Relaxed surfaces of Pd4Sb (R-3m)

Miller indices refer to the conventional cell with roughly a = 5.7 Å, c = 34.7 Å. A slab's termination, or an adsorbate's site, needn't be the most stable one. Unless it was free, the lattice is the bulk crystal's, which may come from another functional.

A (0001) slab with H added as an adsorbate (1 H, 16 Pd and 4 Sb atoms), relaxed in r2SCAN with the first 12 atoms held:
21
Lattice="5.6443 0 0 -2.8221 4.8881 0 0 0 23.5419" pbc="T T F"
Pd 2.822 0.006 5.942
Pd 1.416 2.441 5.942
Pd 4.228 2.441 5.942
Sb 0 0 5.959
Pd 0 1.632 8.232
Pd -1.409 4.072 8.232
Pd 1.409 4.072 8.232
Sb 2.822 1.629 8.252
Pd 1.411 0.815 10.521
Pd 4.233 0.815 10.521
Pd 0 3.259 10.521
Pd 2.822 3.259 10.521
Sb -0.001 0 12.751
Pd -1.401 2.451 12.809
Pd 1.4 2.451 12.808
Pd -0.001 4.876 12.809
Sb 2.821 1.63 15.018
Pd 0 1.617 15.145
Pd -1.42 4.079 15.147
Pd 1.422 4.079 15.145
H -2.821 4.888 16.022

A (0001) slab with H added as an adsorbate (1 H, 16 Pd and 4 Sb atoms), relaxed in r2SCAN with the first 12 atoms held:
21
Lattice="5.6443 0 0 -2.8221 4.8881 0 0 0 23.5419" pbc="T T F"
Pd 2.822 0.006 5.942
Pd 1.416 2.441 5.942
Pd 4.228 2.441 5.942
Sb 0 0 5.959
Pd 0 1.632 8.232
Pd -1.409 4.072 8.232
Pd 1.409 4.072 8.232
Sb 2.822 1.629 8.252
Pd 1.411 0.815 10.521
Pd 4.233 0.815 10.521
Pd 0 3.259 10.521
Pd 2.822 3.259 10.521
Sb 0 0 12.757
Pd -1.406 2.447 12.806
Pd 1.406 2.447 12.807
Pd 0 4.882 12.807
Pd 0.001 1.594 15.138
Sb 2.823 1.63 15.062
Pd -1.442 4.092 15.138
Pd 1.443 4.092 15.138
H 0 3.259 15.747

A (0001) slab with S added as an adsorbate (16 Pd, 1 S and 4 Sb atoms), relaxed in r2SCAN with the first 12 atoms held:
21
Lattice="5.6443 0 0 -2.8221 4.8881 0 0 0 23.5419" pbc="T T F"
Pd 2.822 0.006 5.942
Pd 1.416 2.441 5.942
Pd 4.228 2.441 5.942
Sb 0 0 5.959
Pd 0 1.632 8.232
Pd -1.409 4.072 8.232
Pd 1.409 4.072 8.232
Sb 2.822 1.629 8.252
Pd 1.411 0.815 10.521
Pd 4.233 0.815 10.521
Pd 0 3.259 10.521
Pd 2.822 3.259 10.521
Sb -0.001 0 12.729
Pd -1.391 2.456 12.82
Pd 1.39 2.456 12.82
Pd -0.001 4.865 12.82
Sb 2.822 1.63 14.979
Pd 0.001 1.638 15.204
Pd -1.403 4.068 15.207
Pd 1.404 4.069 15.204
S -0.001 0 16.865

A (0001) slab with S added as an adsorbate (16 Pd, 1 S and 4 Sb atoms), relaxed in r2SCAN with the first 12 atoms held:
21
Lattice="5.6443 0 0 -2.8221 4.8881 0 0 0 23.5419" pbc="T T F"
Pd 2.822 0.006 5.942
Pd 1.416 2.441 5.942
Pd 4.228 2.441 5.942
Sb 0 0 5.959
Pd 0 1.632 8.232
Pd -1.409 4.072 8.232
Pd 1.409 4.072 8.232
Sb 2.822 1.629 8.252
Pd 1.411 0.815 10.521
Pd 4.233 0.815 10.521
Pd 0 3.259 10.521
Pd 2.822 3.259 10.521
Sb 0 0 12.697
Pd -1.399 2.451 12.817
Pd 1.399 2.451 12.817
Pd 0 4.874 12.817
Sb 2.822 1.629 15.013
Pd 0 1.601 15.121
Pd -1.436 4.088 15.121
Pd 1.435 4.088 15.121
S 0 3.259 16.738

A (0001) slab (16 Pd and 4 Sb atoms), relaxed in HSE06+D4 with the first 12 atoms held:
20
Lattice="5.6443 0 0 -2.8221 4.8881 0 0 0 23.5419" pbc="T T F"
Pd 2.822 0.006 5.942
Pd 1.416 2.441 5.942
Pd 4.228 2.441 5.942
Sb 0 0 5.959
Pd 0 1.632 8.232
Pd -1.409 4.072 8.232
Pd 1.409 4.072 8.232
Sb 2.822 1.629 8.252
Pd 1.411 0.815 10.521
Pd 4.233 0.815 10.521
Pd 0 3.259 10.521
Pd 2.822 3.259 10.521
Sb 0 0 12.707
Pd -1.409 2.445 12.757
Pd 1.409 2.445 12.757
Pd 0 4.885 12.757
Sb 2.822 1.629 14.91
Pd 0 1.618 15.014
Pd -1.421 4.079 15.014
Pd 1.421 4.079 15.014

A (0001) slab with H added as an adsorbate (1 H, 16 Pd and 4 Sb atoms), relaxed in HSE06+D4 with the first 12 atoms held:
21
Lattice="5.6443 0 0 -2.8221 4.8881 0 0 0 23.5419" pbc="T T F"
Pd 2.822 0.006 5.942
Pd 1.416 2.441 5.942
Pd 4.228 2.441 5.942
Sb 0 0 5.959
Pd 0 1.632 8.232
Pd -1.409 4.072 8.232
Pd 1.409 4.072 8.232
Sb 2.822 1.629 8.252
Pd 1.411 0.815 10.521
Pd 4.233 0.815 10.521
Pd 0 3.259 10.521
Pd 2.822 3.259 10.521
Sb 0 0 12.7
Pd -1.398 2.451 12.762
Pd 1.398 2.451 12.761
Pd 0 4.873 12.762
Sb 2.822 1.63 14.884
Pd 0.001 1.608 15.065
Pd -1.428 4.083 15.066
Pd 1.43 4.084 15.065
H -2.821 4.888 15.921

A (0001) slab with S added as an adsorbate (16 Pd, 1 S and 4 Sb atoms), relaxed in HSE06+D4 with the first 12 atoms held:
21
Lattice="5.6443 0 0 -2.8221 4.8881 0 0 0 23.5419" pbc="T T F"
Pd 2.822 0.006 5.942
Pd 1.416 2.441 5.942
Pd 4.228 2.441 5.942
Sb 0 0 5.959
Pd 0 1.632 8.232
Pd -1.409 4.072 8.232
Pd 1.409 4.072 8.232
Sb 2.822 1.629 8.252
Pd 1.411 0.815 10.521
Pd 4.233 0.815 10.521
Pd 0 3.259 10.521
Pd 2.822 3.259 10.521
Sb -0.001 0 12.676
Pd -1.391 2.456 12.768
Pd 1.39 2.456 12.767
Pd -0.001 4.865 12.768
Sb 2.822 1.63 14.87
Pd 0.001 1.625 15.108
Pd -1.413 4.075 15.111
Pd 1.415 4.075 15.108
S -0.001 0 16.723

A (0001) slab with S added as an adsorbate (16 Pd, 1 S and 4 Sb atoms), relaxed in HSE06+D4 with the first 12 atoms held:
21
Lattice="5.6443 0 0 -2.8221 4.8881 0 0 0 23.5419" pbc="T T F"
Pd 2.822 0.006 5.942
Pd 1.416 2.441 5.942
Pd 4.228 2.441 5.942
Sb 0 0 5.959
Pd 0 1.632 8.232
Pd -1.409 4.072 8.232
Pd 1.409 4.072 8.232
Sb 2.822 1.629 8.252
Pd 1.411 0.815 10.521
Pd 4.233 0.815 10.521
Pd 0 3.259 10.521
Pd 2.822 3.259 10.521
Sb 0 0 12.626
Pd -1.402 2.45 12.77
Pd 1.402 2.449 12.769
Pd 0 4.877 12.77
Sb 2.822 1.629 14.907
Pd 0 1.598 15.019
Pd -1.438 4.089 15.02
Pd 1.438 4.089 15.019
S 0 3.259 16.594
